Relaxed surfaces of TiTa4W3 (Pmmm)

Miller indices refer to the conventional cell with roughly a = 3.2 Å, b = 4.6 Å, c = 9.2 Å. A slab's termination, or an adsorbate's site, needn't be the most stable one. Unless it was free, the lattice is the bulk crystal's, which may come from another functional.

A (001) slab (4 Ta, 1 Ti and 3 W atoms), relaxed in RPBE with the first 4 atoms held:
8
Lattice="3.2633 0 0 0 4.621 0 0 0 21.8825" pbc="T T F"
Ta 1.632 0 6.321
W 0 2.311 6.327
W 0 0 8.554
Ta 1.632 2.311 8.554
Ta 1.632 0 10.846
W 0 2.311 10.89
Ta 1.632 2.311 13.045
Ti 0 0 13.138

A (001) slab (4 Ta, 1 Ti and 3 W atoms), relaxed in RPBE with the first 4 atoms held:
8
Lattice="3.2633 0 0 0 4.621 0 0 0 21.8825" pbc="T T F"
Ti 0 0 6.266
Ta 1.632 2.311 6.329
W 0 2.311 8.475
Ta 1.632 0 8.571
W 0 0 10.848
Ta 1.632 2.311 10.832
Ta 1.632 0 13.075
W 0 2.311 13.061

A (001) slab with H added as an adsorbate (1 H, 16 Ta, 4 Ti and 12 W atoms), relaxed in RPBE with the first 16 atoms held:
33
Lattice="6.5266 4.621 0 -6.5266 4.621 0 0 0 21.8825" pbc="T T F"
W -3.263 2.311 6.327
W 0 2.311 6.327
W 3.263 2.311 6.327
Ta -4.895 4.621 6.321
Ta -1.632 4.621 6.321
Ta 1.632 4.621 6.321
Ta 4.895 4.621 6.321
W 0 6.932 6.327
W 0 0 8.554
Ta -1.632 2.311 8.554
Ta 1.632 2.311 8.554
W -3.263 4.621 8.554
W 0 4.621 8.554
W 3.263 4.621 8.554
Ta -1.632 6.932 8.554
Ta 1.632 6.932 8.554
Ta -4.895 4.615 10.844
Ta 1.632 4.623 10.849
W -3.26 2.315 10.89
W 0.003 2.304 10.888
Ta -1.62 4.619 10.851
Ta 4.883 4.619 10.851
W -3.266 6.925 10.888
W -0.004 6.936 10.89
Ta -1.634 2.305 13.023
Ta 1.632 2.304 13.032
Ta -1.629 6.926 13.023
Ta 1.632 6.997 13.028
Ti -3.21 4.615 13.146
Ti 6.473 4.615 13.146
Ti 0.082 4.616 13.182
Ti 3.181 4.616 13.182
H 1.632 3.888 14.261

A (001) slab with H added as an adsorbate (1 H, 16 Ta, 4 Ti and 12 W atoms), relaxed in RPBE with the first 16 atoms held:
33
Lattice="6.5266 4.621 0 -6.5266 4.621 0 0 0 21.8825" pbc="T T F"
W -3.263 2.311 6.327
W 0 2.311 6.327
W 3.263 2.311 6.327
Ta -4.895 4.621 6.321
Ta -1.632 4.621 6.321
Ta 1.632 4.621 6.321
Ta 4.895 4.621 6.321
W 0 6.932 6.327
W 0 0 8.554
Ta -1.632 2.311 8.554
Ta 1.632 2.311 8.554
W -3.263 4.621 8.554
W 0 4.621 8.554
W 3.263 4.621 8.554
Ta -1.632 6.932 8.554
Ta 1.632 6.932 8.554
Ta -4.895 4.624 10.843
Ta -1.631 4.624 10.843
Ta 1.63 4.619 10.848
Ta 4.897 4.619 10.848
W -0.007 2.307 10.884
W 3.263 2.314 10.897
W 0.007 6.928 10.884
W 3.263 6.927 10.9
Ta 1.569 2.311 13.034
Ta -1.569 6.932 13.034
Ta -1.672 2.305 13.076
Ti 0.004 4.621 13.138
Ti 3.263 4.558 13.128
Ti 6.522 4.621 13.138
Ti -3.263 4.663 13.115
Ta 1.672 6.926 13.076
H -3.263 2.954 14.187

A (001) slab with H added as an adsorbate (1 H, 16 Ta, 4 Ti and 12 W atoms), relaxed in RPBE with the first 16 atoms held:
33
Lattice="6.5266 4.621 0 -6.5266 4.621 0 0 0 21.8825" pbc="T T F"
Ti 0 0 6.266
Ta -1.632 2.311 6.329
Ta 1.632 2.311 6.329
Ti -3.263 4.621 6.266
Ti 0 4.621 6.266
Ti 3.263 4.621 6.266
Ta -1.632 6.932 6.329
Ta 1.632 6.932 6.329
W -3.263 2.311 8.475
W 0 2.311 8.475
W 3.263 2.311 8.475
W 0 6.932 8.475
Ta -4.895 4.621 8.571
Ta -1.632 4.621 8.571
Ta 1.632 4.621 8.571
Ta 4.895 4.621 8.571
Ta -1.628 2.311 10.833
Ta 1.628 2.311 10.833
W -3.264 4.616 10.844
W 3.264 4.616 10.844
Ta -1.636 6.927 10.834
Ta 1.636 6.927 10.834
W 0 4.624 10.851
W 0 9.236 10.857
W -3.259 2.316 13.056
W 0 2.329 13.056
W 3.259 2.316 13.056
Ta -4.897 4.599 13.088
Ta -1.647 4.614 13.08
Ta 1.647 4.614 13.08
Ta 4.897 4.599 13.088
W 0 6.88 13.055
H 0 0.76 14.153

A (001) slab with N added as an adsorbate (1 N, 16 Ta, 4 Ti and 12 W atoms), relaxed in RPBE with the first 16 atoms held:
33
Lattice="6.5266 4.621 0 -6.5266 4.621 0 0 0 21.8825" pbc="T T F"
W -3.263 2.311 6.327
W 0 2.311 6.327
W 3.263 2.311 6.327
Ta -4.895 4.621 6.321
Ta -1.632 4.621 6.321
Ta 1.632 4.621 6.321
Ta 4.895 4.621 6.321
W 0 6.932 6.327
W 0 0 8.554
Ta -1.632 2.311 8.554
Ta 1.632 2.311 8.554
W -3.263 4.621 8.554
W 0 4.621 8.554
W 3.263 4.621 8.554
Ta -1.632 6.932 8.554
Ta 1.632 6.932 8.554
Ta 1.631 4.622 10.846
Ta 4.896 4.622 10.846
W -3.263 2.315 10.86
W -0.007 2.318 10.872
W 3.263 2.32 10.922
Ta -4.887 4.627 10.865
Ta -1.64 4.627 10.865
W 0.007 6.939 10.872
Ta 1.49 2.38 13.042
Ta -1.49 7.001 13.042
Ta -1.716 2.344 13.124
Ti 3.263 4.537 13.126
Ta 1.716 6.965 13.124
Ti -6.502 4.632 13.15
Ti -0.025 4.632 13.15
Ti -3.263 4.828 13.29
N -3.263 3.084 14.173

A (001) slab (16 Ta, 4 Ti and 12 W atoms), relaxed in RPBE with the first 16 atoms held:
32
Lattice="6.5266 4.621 0 -6.5266 4.621 0 0 0 21.8825" pbc="T T F"
W -3.263 2.311 6.327
W 0 2.311 6.327
W 3.263 2.311 6.327
Ta -4.895 4.621 6.321
Ta -1.632 4.621 6.321
Ta 1.632 4.621 6.321
Ta 4.895 4.621 6.321
W 0 6.932 6.327
W 0 0 8.554
Ta -1.632 2.311 8.554
Ta 1.632 2.311 8.554
W -3.263 4.621 8.554
W 0 4.621 8.554
W 3.263 4.621 8.554
Ta -1.632 6.932 8.554
Ta 1.632 6.932 8.554
Ta -4.895 4.621 10.844
Ta -1.628 4.621 10.846
Ta 1.632 4.621 10.846
Ta 4.891 4.621 10.846
W -3.263 2.311 10.89
W 0 2.31 10.891
W -3.263 6.931 10.891
W 0 6.932 10.89
Ta -1.632 2.31 13.036
Ta 1.632 2.302 13.037
Ta -1.632 6.931 13.036
Ta 1.632 6.939 13.037
Ti -3.248 4.62 13.133
Ti 0.017 4.621 13.139
Ti 3.246 4.621 13.139
Ti 6.512 4.62 13.133
